Relaxed structures from a DFT study of interstitial H near the interface of HfO2/SiO2 on Si0.75Ge0.25(001) strained to Si

They can include metastable forms and reference structures, such as a clean host or a free molecule. Learned potentials proposed many of the starting structures, and made any amorphous part.

A periodic cell (Ge22H5Hf33O130Si100, net moment 1 μB), relaxed in r2SCAN:
290
Lattice="10.8885 0 0 0 10.8885 0 1.0626 -0.3853 38.1647" pbc="T T T"
O 8.376 8.09 0.123
Si 9.523 9.245 0.204
Si 1.693 1.817 0.278
H 5.331 3.683 0.339
Si 2.015 7.092 0.306
Si 4.123 9.394 0.273
Si 7.24 6.966 0.402
Si 7.578 1.782 0.518
Si 9.187 3.571 0.495
Ge 2.89 0.092 1.512
Si 0.289 8.155 1.524
Si 8.585 0.025 1.626
Si 3.086 5.536 1.643
Ge 5.644 8.192 1.63
Ge 0.144 2.768 1.742
Ge 8.347 5.384 1.747
Si 5.97 2.568 1.98
Si 4.317 1.331 3.013
Ge 1.606 4.217 3.005
Si 9.857 6.788 2.976
Si 1.589 9.549 2.966
Ge 7.075 9.618 2.978
Si 4.4 6.808 3.103
Si 9.839 1.3 3.158
Si 7.061 4.121 3.268
Si 5.668 0.016 4.415
Ge 2.977 2.749 4.383
Si 2.978 8.206 4.367
Ge 8.452 8.161 4.362
Si 0.32 -0.034 4.472
Si 8.473 2.715 4.492
Si 0.258 5.51 4.452
Si 5.705 5.495 4.547
Si 1.644 1.369 5.826
Si 7.043 1.369 5.765
Si 4.316 4.112 5.804
Si 9.836 4.096 5.841
Si 1.627 6.863 5.758
Si 4.35 9.523 5.807
Si 9.799 9.527 5.778
Si 7.099 6.841 5.856
Si 3.024 0.036 7.18
Ge 8.414 0.003 7.153
Si 0.292 2.729 7.21
Ge 5.673 2.719 7.155
Ge 2.96 5.488 7.176
Si 8.47 5.472 7.193
Ge 0.236 8.153 7.176
Si 5.716 8.185 7.21
Si 9.79 1.369 8.55
Si 4.349 1.373 8.597
Si 1.615 4.11 8.582
Ge 7.051 4.122 8.558
Si 4.369 6.811 8.575
Si 9.78 6.805 8.613
Si 7.067 9.54 8.585
Ge 1.62 9.569 8.557
Si 5.742 0.031 9.949
Si 11.087 -0.002 9.932
Si 3.012 2.792 9.927
Ge 8.405 2.699 9.967
Si 11.146 5.449 9.966
Si 5.682 5.46 9.971
Ge 3.008 8.175 9.973
Si 8.415 8.184 9.963
Si 1.603 1.397 11.15
Si 9.747 4.115 11.299
Si 1.607 6.805 11.345
Si 7.034 6.83 11.305
Si 4.419 9.565 11.3
Si 7.046 1.343 11.416
Si 4.363 4.107 11.389
Si 9.744 9.541 11.376
Ge 3.005 0.106 12.528
Ge 11.098 2.657 12.559
Si 3.018 5.528 12.721
Ge 8.378 5.473 12.711
Si 11.139 8.173 12.704
Si 8.377 -0.028 12.815
Si 5.707 2.724 12.791
Ge 5.722 8.19 12.76
Ge 1.598 4.07 13.902
Si 1.687 9.593 13.89
Si 4.328 1.327 14.106
Si 9.805 1.319 14.08
Si 9.782 6.844 14.102
Si 7.026 4.103 14.18
Si 4.272 6.912 14.196
Ge 7.067 9.522 14.364
Si 2.668 2.495 15.248
Si 0.576 0.168 15.309
Si 8.747 2.966 15.339
Si 10.956 5.205 15.258
Si 3.289 8.763 15.375
Si 5.088 10.41 15.428
Si 5.868 5.756 15.458
Si 8.278 7.83 15.637
O 1.601 1.363 15.76
O 9.858 4.091 15.827
O 7.09 6.745 15.908
H 0.839 5.813 16.363
O 3.076 3.304 16.595
O 8.193 2.188 16.669
O 11.205 10.229 16.709
H 5.334 -0.052 16.836
O 2.492 8.633 16.84
O 5.122 5.406 16.868
O 8.918 8.085 17.132
Si 1.288 9.348 17.688
O 6.473 3.544 18.043
Si 2.594 3.378 18.136
Si 7.858 2.711 18.164
O 1.068 3.97 18.248
O 10.034 5.904 18.161
Si 5.314 4.648 18.273
Si 9.796 7.494 18.37
O 11.232 8.238 18.394
O 9.221 3.463 18.667
O 2.682 1.901 18.759
O 3.828 4.221 18.802
Si 10.5 4.485 18.815
O 1.967 10.259 18.84
O 7.441 1.493 19.117
O 5.948 5.573 19.443
Si 2.054 0.751 19.686
O 9.001 7.732 19.792
O 11.435 1.263 20.039
O 6.644 10.066 20.134
Si 7.511 0.54 20.407
O 10.716 4.737 20.387
O 9.106 0.249 20.601
O 2.908 0.562 21.039
Si 6.363 5.183 20.961
Si 10.371 1.027 21.208
O 7.805 4.525 21.24
Si 9.172 7.987 21.387
Hf 5.968 8.795 21.462
O 5.253 4.153 21.583
O 6.352 6.656 21.664
O 7.046 1.208 21.794
O 3.219 5.752 21.814
O 10.333 8.956 21.755
O 10.008 2.412 22.05
Hf 9.692 4.46 21.985
O 4.116 8.224 22.032
O 9.295 6.576 22.239
O 7.826 8.564 22.206
O 2.817 3.136 22.314
Si 3.856 4.358 22.338
O 1.516 7.691 22.305
O 11.03 0.28 22.49
Si 2.98 7.179 22.521
O 5.366 10.267 22.726
Hf 3.11 1.028 22.947
O 11.262 4.817 23.299
Hf 0.664 9.229 23.285
O 2.556 9.946 23.444
Hf 7.549 6.631 23.485
Hf 6.546 0.844 23.681
O 4.868 1.951 23.727
O 1.556 1.815 23.892
O 3.808 4.592 23.997
O 6.436 5.004 23.967
Hf 10.402 1.535 24.108
O 8.828 4.859 24.103
O 8.376 1.975 24.151
O 3.314 7.2 24.197
O 5.846 7.611 24.191
Hf 1.813 3.828 24.323
Hf 4.405 9.186 24.276
O 11.43 7.823 24.817
Hf 10.395 6.029 24.887
O 8.698 7.449 24.937
O 10.601 10.596 24.883
O 6.182 10.143 25.041
Hf 5.003 5.918 25.132
O 3.674 0.336 25.207
Hf 7.468 3.601 25.157
O 10.959 3.076 25.403
O 1.345 5.476 25.623
O 6.544 1.667 25.689
Hf 4.503 2.196 25.859
O 2.679 3.008 26.048
O 5.552 4.007 26.074
Hf 2.121 7.313 26.167
O 3.677 8.772 26.181
O 6.663 6.27 26.467
O 3.726 6.021 26.66
O 8.566 9.764 26.666
O 9.751 5.991 26.761
Hf 6.783 -0.255 26.902
Hf 8.26 7.582 26.931
Hf 10.483 10.419 26.941
O 1.414 0.775 26.999
O 7.959 3.756 27.048
O 1.24 9.118 27.022
Hf 2.977 10.47 27.056
O 9.88 1.452 27.169
Hf 0.891 2.714 27.296
O 4.651 0.887 27.492
O 6.463 8.807 27.706
Hf 6.468 4.914 28.033
O 1.906 6.903 28.224
O 9.931 7.94 28.172
O 7.226 1.13 28.327
O 10.345 3.91 28.348
Hf 8.835 2.492 28.52
O 2.19 3.786 28.461
O 4.854 3.671 28.586
Hf 3.338 5.465 28.646
O 7.976 6.178 28.696
Hf 9.908 5.849 28.901
O 5.185 6.382 29.001
O 2.715 9.722 29.026
O 10.565 10.332 29.022
Hf 11.67 8.508 29.133
Hf 5.544 1.875 29.313
O 0.849 1.858 29.495
O 7.254 3.475 29.531
Hf 5.74 8.319 29.541
O 5.37 10.475 29.789
O 3.672 1.499 30.019
Hf 2.289 2.955 30.332
O 11.023 6.924 30.265
O 9.21 1.873 30.422
O 2.846 5.107 30.527
O 7.352 8.23 30.534
Hf 10.828 0.482 30.745
Hf 3.579 10.36 30.664
O 9.487 4.658 30.878
O 4.371 8.464 31.034
O 11.715 9.351 31.044
O 5.8 2.475 31.327
Hf 7.87 3.239 31.527
O 1.876 0.837 31.734
O 0.997 3.671 31.798
Si 10.521 4.49 32.098
Si 7.667 8.41 32.108
O 3.434 3.352 32.176
O 7.03 4.933 32.201
Hf 11.114 7.851 32.297
O 2.347 7.188 32.404
O 9.123 7.835 32.374
O 9.814 0.126 32.462
O 7.415 9.95 32.51
Si 4.764 2.556 32.579
Hf 2.459 5.162 32.605
O 7.725 1.719 32.778
O 11.186 5.793 32.773
O 3.137 9.804 32.832
O 6.45 7.586 32.906
O 4.194 1.073 32.962
Si 8.337 0.271 33.106
Si 2.672 0.44 33.117
O 4.685 5.928 33.087
Hf 4.008 7.931 33.1
O 9.694 3.577 33.197
Si 6.336 5.93 33.231
O 5.398 3.297 33.874
O 11.165 8.715 34.083
O 1.849 0.732 34.441
O 2.411 5.179 34.574
O 7.165 5.832 34.639
O 8.148 0.127 34.735
Si 9.928 3.44 34.856
O 3.381 7.597 34.965
O 11.444 2.858 35.182
O 3.405 2.53 35.334
O 8.728 2.548 35.431
Si 5.005 2.877 35.401
O 9.627 4.93 35.389
O 9.225 7.48 35.4
Si 1.897 1.941 35.534
Si 10.735 8.128 35.516
Si 8.466 6.062 35.601
Si 2.411 6.432 35.595
Si 7.715 1.313 35.748
O 6.117 1.711 35.715
O 11.785 6.95 35.861
O 5.159 4.065 36.493
O 10.827 9.197 36.77
O 1.896 1.303 37.024
O 2.816 5.889 37.081
O 7.87 5.965 37.113
H 5.841 9.562 37.223
O 8.015 0.855 37.26
H 10.71 3.637 37.332
O 4.061 7.916 37.971
Si 5.011 3.739 38.108
O 4.025 2.429 38.151

A periodic cell (Ge22H5Hf33O130Si100, charge +1), relaxed in r2SCAN:
290
Lattice="10.8885 0 0 0 10.8885 0 1.0626 -0.3853 38.1647" pbc="T T T"
Si 4.193 3.682 0.107
O 8.259 8.187 0.126
O 2.769 2.94 0.162
Si 9.44 9.305 0.178
Si 1.582 1.809 0.346
Si 1.928 7.151 0.277
Si 4.047 9.444 0.274
Si 7.18 7.006 0.383
Si 7.507 1.815 0.467
Si 9.118 3.611 0.468
H 3.902 5.114 0.762
Ge 2.82 0.115 1.544
Si 0.189 8.198 1.507
Si 8.501 0.078 1.634
Ge 5.562 8.219 1.615
Si 5.702 2.748 1.666
Ge 8.289 5.431 1.724
Ge 10.906 2.776 1.763
Si 2.856 5.754 1.883
Si 4.269 1.392 2.976
Si 9.786 6.823 2.971
Si 1.491 9.582 2.966
Ge 7.001 9.641 2.968
Ge 1.499 4.187 3.05
Si 6.903 4.156 3.144
Si 9.73 1.326 3.189
Si 4.345 6.927 3.195
Si 5.605 0.065 4.393
Ge 2.928 2.763 4.4
Si 8.316 2.754 4.44
Ge 8.382 8.193 4.359
Si 2.869 8.29 4.415
Si 0.232 -0.002 4.482
Si 5.632 5.513 4.545
Si 0.171 5.554 4.463
Si 1.563 1.399 5.828
Si 6.956 1.405 5.771
Si 4.241 4.148 5.816
Si 9.706 4.13 5.801
Si 1.545 6.897 5.778
Si 7.028 6.871 5.846
Si 4.269 9.604 5.808
Si 9.72 9.555 5.786
Ge 8.338 0.039 7.151
Si 2.943 0.087 7.199
Ge 5.594 2.752 7.167
Si 11.074 2.768 7.178
Ge 2.884 5.524 7.184
Si 8.389 5.509 7.194
Si 5.637 8.23 7.188
Ge 11.044 8.187 7.192
Si 9.717 1.402 8.545
Si 4.274 1.412 8.613
Si 1.521 4.141 8.565
Ge 6.981 4.153 8.563
Si 9.704 6.834 8.62
Si 4.298 6.855 8.568
Ge 1.55 9.6 8.565
Si 6.991 9.572 8.579
Si 11.016 0.034 9.93
Si 2.927 2.832 9.921
Si 5.672 0.061 9.951
Ge 8.34 2.73 9.969
Si 5.612 5.5 9.965
Si 11.075 5.48 9.968
Ge 2.943 8.207 9.977
Si 8.339 8.217 9.961
Si 1.535 1.428 11.148
Si 9.684 4.142 11.304
Si 1.542 6.834 11.345
Si 6.967 6.86 11.308
Si 4.357 9.591 11.306
Si 6.982 1.371 11.415
Si 4.29 4.145 11.378
Si 9.675 9.573 11.371
Ge 2.94 0.135 12.522
Ge 11.038 2.686 12.563
Ge 8.315 5.501 12.712
Si 2.956 5.561 12.723
Si 11.076 8.207 12.697
Si 8.315 0.002 12.817
Si 5.641 2.757 12.779
Ge 5.664 8.218 12.769
Ge 1.545 4.095 13.903
Si 1.63 9.62 13.886
Si 9.753 1.34 14.08
Si 4.269 1.352 14.092
Si 9.727 6.872 14.095
Si 6.967 4.124 14.177
Si 4.219 6.931 14.202
Ge 7.017 9.548 14.373
Si 2.623 2.521 15.247
Si 0.527 0.192 15.316
Si 8.694 2.986 15.336
Si 10.902 5.234 15.253
Si 3.238 8.786 15.365
Si 5.033 10.439 15.421
Si 5.82 5.774 15.466
Si 8.236 7.851 15.646
O 1.549 1.394 15.752
O 9.798 4.122 15.808
O 7.042 6.771 15.891
H 0.787 5.846 16.353
O 3.059 3.321 16.585
O 8.157 2.2 16.662
O 11.167 10.251 16.712
H 5.269 -0.013 16.826
O 2.445 8.646 16.823
O 5.101 5.417 16.882
O 8.883 8.081 17.137
Si 1.253 9.364 17.688
O 6.456 3.545 18.049
Si 2.583 3.385 18.133
Si 7.843 2.715 18.168
O 1.055 3.972 18.229
O 10.021 5.906 18.16
Si 5.302 4.653 18.287
Si 9.771 7.494 18.375
O 11.2 8.252 18.389
O 2.682 1.902 18.74
O 9.213 3.466 18.652
O 3.813 4.227 18.804
Si 10.491 4.486 18.811
O 1.955 10.266 18.829
O 7.44 1.492 19.118
O 5.947 5.575 19.451
Si 2.064 0.755 19.68
O 8.986 7.723 19.8
O 0.564 1.276 20.043
O 6.669 10.054 20.13
Si 7.531 0.531 20.402
O 10.723 4.728 20.38
O 9.129 0.243 20.581
O 2.93 0.556 21.023
Si 6.389 5.173 20.962
Si 10.388 1.017 21.206
O 7.833 4.513 21.226
Si 9.19 7.974 21.394
Hf 6.002 8.781 21.46
O 5.288 4.135 21.585
O 6.387 6.642 21.673
O 10.366 8.934 21.741
O 7.078 1.193 21.796
O 3.254 5.732 21.816
Hf 9.714 4.444 21.987
O 4.155 8.205 22.049
O 10.028 2.398 22.055
O 9.319 6.562 22.244
O 7.852 8.558 22.221
O 2.854 3.117 22.315
Si 3.892 4.339 22.342
O 1.553 7.674 22.299
O 11.045 0.26 22.483
Si 3.015 7.158 22.524
O 5.392 10.255 22.723
Hf 3.15 1.007 22.934
O 11.294 4.792 23.297
Hf 0.696 9.21 23.274
O 2.587 9.932 23.438
Hf 7.578 6.612 23.495
Hf 6.581 0.823 23.681
O 4.904 1.931 23.732
O 1.594 1.787 23.884
O 3.844 4.57 24.001
O 6.471 4.977 23.976
Hf 10.437 1.514 24.104
O 8.861 4.836 24.104
O 8.411 1.954 24.158
O 3.344 7.175 24.201
O 5.879 7.583 24.208
Hf 1.848 3.802 24.319
Hf 4.441 9.163 24.273
O 11.465 7.8 24.809
Hf 10.433 6.005 24.883
O 8.734 7.423 24.945
O 10.64 10.574 24.88
O 6.228 10.115 25.034
Hf 5.04 5.89 25.14
O 3.723 0.304 25.208
Hf 7.506 3.576 25.164
O 11.001 3.047 25.406
O 1.381 5.45 25.618
O 6.581 1.639 25.695
Hf 4.543 2.17 25.861
O 2.718 2.983 26.047
O 5.59 3.978 26.09
Hf 2.158 7.286 26.155
O 3.719 8.741 26.178
O 6.705 6.236 26.481
O 3.761 5.992 26.665
O 8.613 9.732 26.671
O 9.792 5.958 26.761
Hf 8.303 7.549 26.936
Hf 10.531 10.389 26.929
Hf 6.831 10.606 26.894
O 1.461 0.745 27
O 1.284 9.087 27.016
Hf 3.027 10.443 27.048
O 7.999 3.72 27.059
O 9.931 1.42 27.177
Hf 0.944 2.686 27.295
O 4.689 0.866 27.503
O 6.502 8.782 27.705
Hf 6.513 4.88 28.047
O 1.941 6.867 28.221
O 9.977 7.902 28.177
O 7.271 1.091 28.335
O 10.394 3.874 28.354
Hf 8.88 2.458 28.518
O 2.243 3.761 28.468
O 4.904 3.639 28.621
Hf 3.381 5.444 28.644
O 8.028 6.13 28.708
Hf 9.961 5.817 28.896
O 5.226 6.358 29.004
O 2.777 9.678 29.011
O 10.627 10.295 29.019
Hf 0.839 8.472 29.12
Hf 5.597 1.836 29.331
O 0.93 1.832 29.501
Hf 5.776 8.296 29.535
O 7.306 3.427 29.552
O 5.405 10.44 29.803
O 3.732 1.467 30.055
Hf 2.362 2.936 30.339
O 11.07 6.9 30.272
O 9.28 1.834 30.422
O 2.894 5.088 30.537
O 7.396 8.179 30.515
Hf 10.908 0.449 30.72
Hf 3.603 10.318 30.663
O 9.549 4.614 30.897
O 4.414 8.431 31.047
O 0.941 9.318 31.031
O 5.877 2.423 31.371
Hf 7.943 3.185 31.533
O 1.948 0.808 31.758
O 1.071 3.64 31.817
Si 10.591 4.459 32.109
Si 7.721 8.364 32.084
O 3.523 3.344 32.2
O 7.081 4.871 32.218
Hf 11.173 7.823 32.274
O 9.9 0.032 32.415
O 2.404 7.168 32.422
O 9.18 7.801 32.363
O 7.468 9.907 32.479
Si 4.841 2.539 32.618
Hf 2.527 5.142 32.609
O 7.835 1.659 32.801
O 11.248 5.769 32.779
O 6.508 7.541 32.893
O 3.216 9.789 32.864
O 4.258 1.077 33.042
Si 8.436 0.193 33.066
Si 2.747 0.425 33.139
O 4.732 5.894 33.092
Hf 4.07 7.91 33.099
O 9.771 3.546 33.217
Si 6.383 5.89 33.222
O 5.468 3.259 33.948
O 11.222 8.668 34.082
O 1.933 0.739 34.469
O 2.453 5.147 34.594
O 7.195 5.795 34.643
O 8.335 -0.002 34.7
Si 9.985 3.395 34.866
O 3.446 7.563 34.979
O 11.517 2.854 35.218
O 8.8 2.459 35.42
Si 5.145 2.682 35.432
O 9.636 4.866 35.432
O 9.281 7.422 35.404
O 3.518 2.483 35.48
Si 10.779 8.098 35.51
O 6.203 1.441 35.578
Si 1.967 1.933 35.568
Si 8.493 6.022 35.599
Si 2.465 6.409 35.596
Si 7.83 1.175 35.675
O 11.853 6.954 35.917
O 5.548 3.64 36.71
O 10.81 9.194 36.753
O 1.883 1.284 37.056
O 2.885 5.861 37.096
O 7.86 5.968 37.105
O 8.083 0.762 37.215
H 5.766 9.621 37.232
H 10.713 3.66 37.33
O 3.969 7.982 37.977

A periodic cell (Ge22H5Hf33O130Si100, charge +1), relaxed in r2SCAN:
290
Lattice="10.8885 0 0 0 10.8885 0 1.0626 -0.3853 38.1647" pbc="T T T"
O 8.269 8.22 0.104
Si 1.487 1.965 0.242
Si 9.447 9.338 0.194
Si 4 9.479 0.201
Si 7.18 7.046 0.375
Si 1.914 7.201 0.447
Si 7.506 1.868 0.508
Si 9.114 3.66 0.478
H 5.026 3.675 0.819
Ge 2.849 0.272 1.424
Si 8.515 0.119 1.633
Si 0.155 8.255 1.55
Ge 5.551 8.284 1.56
Ge 8.289 5.481 1.733
Si 3.024 5.654 1.741
Si 5.773 2.805 1.772
Ge 10.887 2.82 1.792
Si 1.556 9.668 2.903
Ge 7.004 9.674 2.944
Si 4.292 1.441 2.963
Ge 1.533 4.248 3.011
Si 9.789 6.847 2.997
Si 4.395 6.92 3.119
Si 9.753 1.339 3.203
Si 6.993 4.175 3.213
Si 2.921 8.303 4.339
Si 5.618 0.096 4.377
Ge 2.932 2.801 4.375
Ge 8.381 8.229 4.355
Si 0.278 0.019 4.468
Si 8.383 2.774 4.486
Si 5.672 5.55 4.534
Si 0.206 5.57 4.453
Si 1.575 6.944 5.738
Si 1.591 1.432 5.819
Si 6.973 1.431 5.766
Si 4.261 4.182 5.789
Si 9.759 4.16 5.821
Si 4.292 9.615 5.778
Si 9.744 9.585 5.767
Si 7.044 6.906 5.853
Ge 8.362 0.068 7.141
Si 2.969 0.105 7.176
Si 0.224 2.793 7.189
Ge 5.608 2.785 7.151
Si 8.413 5.537 7.19
Ge 2.908 5.564 7.157
Ge 11.067 8.213 7.168
Si 5.655 8.263 7.185
Si 9.738 1.429 8.54
Ge 1.57 9.626 8.548
Si 4.296 1.433 8.595
Si 1.558 4.175 8.556
Ge 7 4.178 8.552
Si 4.317 6.882 8.558
Si 9.732 6.862 8.608
Si 7.017 9.6 8.57
Si 5.694 0.087 9.94
Si 11.037 0.057 9.921
Si 2.955 2.856 9.91
Ge 8.357 2.756 9.961
Si 5.631 5.524 9.955
Si 11.099 5.504 9.957
Ge 2.958 8.232 9.966
Si 8.364 8.241 9.951
Si 1.554 1.455 11.137
Si 9.704 4.168 11.293
Si 1.561 6.858 11.338
Si 6.988 6.884 11.296
Si 4.376 9.616 11.294
Si 7.001 1.395 11.408
Si 4.312 4.166 11.371
Si 9.696 9.596 11.364
Ge 2.959 0.16 12.511
Ge 11.054 2.709 12.554
Ge 8.334 5.525 12.702
Si 2.973 5.579 12.714
Si 11.092 8.226 12.692
Si 8.332 0.023 12.809
Si 5.659 2.778 12.774
Ge 5.681 8.239 12.759
Ge 1.56 4.116 13.898
Si 1.649 9.641 13.873
Si 4.285 1.373 14.087
Si 9.768 1.362 14.071
Si 9.742 6.892 14.093
Si 6.987 4.146 14.167
Si 4.237 6.949 14.194
Ge 7.031 9.568 14.365
Si 2.634 2.537 15.241
Si 10.915 5.252 15.25
Si 0.541 0.208 15.303
Si 8.708 3.006 15.33
Si 3.253 8.803 15.354
Si 5.046 10.457 15.413
Si 5.835 5.788 15.459
Si 8.246 7.87 15.641
O 1.562 1.408 15.748
O 9.813 4.138 15.811
O 7.051 6.792 15.892
H 0.796 5.862 16.354
O 3.062 3.332 16.587
O 8.16 2.22 16.654
O 11.175 10.262 16.698
H 5.282 0.004 16.82
O 2.453 8.656 16.81
O 5.122 5.416 16.875
O 8.888 8.098 17.138
Si 1.259 9.374 17.671
Si 2.58 3.399 18.13
O 6.444 3.529 18.068
Si 7.844 2.716 18.164
O 1.051 3.984 18.229
O 10.023 5.92 18.164
Si 5.303 4.654 18.282
Si 9.777 7.509 18.372
O 11.207 8.266 18.382
O 2.674 1.92 18.749
O 9.206 3.478 18.652
O 3.81 4.244 18.801
Si 10.486 4.495 18.808
O 1.961 10.277 18.814
O 7.464 1.479 19.11
O 5.949 5.574 19.45
Si 2.057 0.76 19.671
O 8.994 7.737 19.802
O 11.44 1.265 20.04
O 6.66 10.052 20.134
Si 7.526 0.528 20.403
O 10.716 4.728 20.381
O 9.119 0.231 20.608
O 2.92 0.555 21.018
Si 6.379 5.166 20.961
Si 10.385 1.01 21.211
O 7.822 4.506 21.236
Si 9.181 7.971 21.399
Hf 5.989 8.772 21.456
O 5.275 4.129 21.582
O 6.372 6.633 21.677
O 7.058 1.196 21.792
O 3.241 5.728 21.822
O 10.35 8.931 21.77
Hf 9.707 4.44 21.984
O 10.025 2.392 22.059
O 4.144 8.197 22.064
O 9.307 6.556 22.243
O 7.836 8.549 22.221
O 2.839 3.112 22.315
Si 3.88 4.333 22.34
O 1.541 7.667 22.315
O 11.052 0.257 22.487
Si 3.003 7.15 22.536
O 5.387 10.241 22.728
Hf 3.132 1 22.926
O 11.285 4.79 23.301
Hf 0.689 9.205 23.29
O 2.582 9.927 23.443
Hf 7.565 6.601 23.494
Hf 6.57 0.813 23.677
O 4.884 1.911 23.732
O 1.587 1.784 23.893
O 3.835 4.559 24.002
O 6.458 4.968 23.979
Hf 10.429 1.507 24.105
O 8.851 4.829 24.108
O 8.402 1.94 24.159
O 3.333 7.165 24.213
O 5.868 7.571 24.217
Hf 1.839 3.797 24.319
Hf 4.431 9.153 24.28
O 11.458 7.796 24.828
Hf 10.424 5.999 24.884
O 8.726 7.415 24.943
O 10.639 10.571 24.891
O 6.217 10.105 25.04
Hf 5.026 5.88 25.144
O 3.706 0.289 25.23
Hf 7.496 3.565 25.161
O 10.989 3.041 25.406
O 1.371 5.442 25.626
O 6.567 1.63 25.691
Hf 4.528 2.155 25.857
O 2.706 2.977 26.052
O 5.581 3.967 26.091
Hf 2.147 7.275 26.175
O 3.707 8.729 26.192
O 6.695 6.229 26.479
O 3.752 5.978 26.681
O 8.61 9.723 26.674
O 9.783 5.954 26.765
Hf 8.297 7.538 26.933
Hf 10.525 10.384 26.943
Hf 6.825 10.592 26.896
O 1.456 0.737 27.022
O 1.273 9.078 27.042
O 7.992 3.711 27.055
Hf 3.018 10.428 27.069
O 9.924 1.415 27.178
Hf 0.928 2.678 27.288
O 4.685 0.855 27.506
O 6.51 8.763 27.713
Hf 6.5 4.871 28.036
O 1.926 6.852 28.242
O 9.964 7.889 28.196
O 7.264 1.087 28.327
O 10.382 3.867 28.352
Hf 8.872 2.45 28.52
O 2.223 3.742 28.481
O 4.884 3.633 28.608
Hf 3.368 5.426 28.658
O 8.011 6.127 28.706
Hf 9.946 5.807 28.904
O 5.218 6.341 29.016
O 2.751 9.663 29.048
O 10.6 10.288 29.038
Hf 0.811 8.463 29.147
Hf 5.583 1.837 29.306
O 0.882 1.808 29.523
O 7.287 3.424 29.536
Hf 5.81 8.264 29.545
O 5.417 10.406 29.789
O 3.719 1.44 30.033
Hf 2.332 2.891 30.335
O 11.058 6.875 30.295
O 9.241 1.823 30.431
O 7.426 8.172 30.546
O 2.885 5.06 30.558
Hf 3.634 10.3 30.665
Hf 10.858 0.432 30.758
O 9.534 4.613 30.877
O 4.439 8.4 31.054
O 11.739 9.296 31.07
O 5.838 2.423 31.335
Hf 7.91 3.186 31.521
O 1.926 0.762 31.735
O 1.04 3.607 31.813
Si 10.566 4.435 32.094
Si 7.72 8.374 32.119
O 3.468 3.283 32.198
O 7.084 4.882 32.205
Hf 11.164 7.785 32.305
O 2.414 7.118 32.44
O 9.178 7.823 32.441
O 9.847 0.086 32.498
O 7.442 9.912 32.508
Si 4.803 2.488 32.585
Hf 2.505 5.094 32.606
O 7.752 1.681 32.793
O 11.244 5.724 32.793
O 6.497 7.541 32.908
O 3.193 9.729 32.85
O 4.237 1.006 32.979
Si 8.358 0.232 33.115
Si 2.717 0.363 33.115
O 4.75 5.862 33.103
Hf 4.089 7.869 33.084
O 9.714 3.536 33.187
Si 6.401 5.884 33.231
O 5.42 3.228 33.893
O 11.358 8.551 34.139
O 1.867 0.647 34.425
O 2.482 5.097 34.627
O 7.258 5.81 34.627
O 8.121 0.086 34.744
Si 9.948 3.385 34.836
O 3.544 7.494 35.021
O 11.466 2.805 35.14
O 3.417 2.426 35.36
O 8.746 2.506 35.422
Si 5.006 2.835 35.414
O 9.683 4.864 35.411
O 9.399 7.389 35.444
Si 1.883 1.857 35.504
Si 8.547 6.021 35.605
Si 2.558 6.358 35.607
Si 10.897 8.044 35.583
Si 7.727 1.284 35.753
O 6.135 1.724 35.8
O 1.114 6.926 36.083
O 5.089 4.104 36.45
O 10.895 9.184 36.774
O 1.77 1.225 36.993
O 7.896 5.976 37.097
H 5.697 9.554 37.104
O 3.051 5.697 37.177
O 8.056 0.818 37.258
H 10.743 3.669 37.337
Si 4.13 4.356 37.746
O 3.42 2.926 38.003
O 3.902 7.987 37.959
